Relaxed structures: GeSe on GaTe

In the stack, the two sheets are strained by up to about 3% to share a cell.

The stack (Ga24Ge20Se20Te24), relaxed in r2SCAN+rVV10:
88
Lattice="12.0412 0 0 -0.0865 14.339 0 0 0 25.03" pbc="T T F"
Te 3.999 2.377 7.003
Te 8.01 2.376 6.994
Te 12.024 2.378 7.004
Te 1.969 5.961 6.998
Te 5.98 5.962 7.009
Te 9.998 5.965 6.998
Te 3.953 9.548 6.995
Te 7.967 9.55 6.993
Te 11.982 9.549 7.005
Te 1.924 13.132 6.988
Te 5.939 13.134 7.007
Te 9.954 13.133 6.995
Ga 0.006 0.005 8.257
Ga 4.007 0.008 8.257
Ga 8.036 0.01 8.258
Ga 1.989 3.594 8.259
Ga 6.006 3.589 8.259
Ga 10.008 3.596 8.256
Ga -0.037 7.177 8.259
Ga 3.966 7.183 8.257
Ga 7.99 7.185 8.255
Ga 1.948 10.769 8.258
Ga 5.957 10.76 8.254
Ga 9.967 10.767 8.258
Ga 0.001 0.004 10.691
Ga 4.003 0.006 10.689
Ga 8.044 0.009 10.691
Ga 1.98 3.589 10.692
Ga 6.018 3.589 10.694
Ga 10.011 3.591 10.686
Ga 3.967 7.186 10.692
Ga 7.992 7.185 10.683
Ga 11.996 7.178 10.693
Ga 1.946 10.773 10.691
Ga 5.956 10.762 10.686
Ga 9.971 10.769 10.69
Te 4 2.372 11.942
Te 1.97 5.958 11.95
Te 5.988 5.967 11.938
Te 9.987 5.961 11.946
Te 7.964 9.556 11.943
Te 5.939 13.137 11.935
Te 8.022 2.369 11.959
Te 12.015 2.373 11.955
Te -0.056 9.55 11.953
Te 3.954 9.557 11.957
Te 1.92 13.135 11.971
Te 9.958 13.127 11.966
Ge 0.075 0.016 15.406
Ge 6.104 0.015 15.425
Ge 9.676 2.891 15.41
Ge 7.263 5.75 15.433
Ge 4.846 8.605 15.439
Ge 2.424 11.475 15.42
Ge 8.425 11.467 15.413
Se 3.556 0.333 15.538
Ge 3.683 2.897 15.474
Ge 1.259 5.76 15.498
Ge 10.852 8.606 15.461
Se 2.292 8.917 15.547
Se 11.915 11.796 15.538
Se 9.567 0.337 15.56
Se 1.129 3.202 15.564
Se 7.123 3.201 15.578
Se 4.704 6.053 15.571
Se 10.746 6.058 15.614
Se 8.306 8.918 15.614
Se 5.883 11.793 15.564
Se 0.551 0.334 17.876
Se 6.564 0.331 17.902
Se 10.161 3.201 17.882
Se 7.74 6.068 17.907
Se 5.303 8.935 17.912
Se 11.339 8.939 17.918
Se 2.884 11.806 17.891
Se 8.908 11.808 17.875
Ge 3.094 0.018 18.012
Ge 9.108 0.017 18.032
Ge 0.659 2.882 18.027
Se 4.134 3.198 17.956
Se 1.725 6.067 17.969
Ge 1.841 8.616 18.03
Ge 5.429 11.483 18.035
Ge 11.451 11.487 18.015
Ge 6.675 2.882 18.051
Ge 4.272 5.75 18.05
Ge 10.282 5.746 18.067
Ge 7.848 8.612 18.071
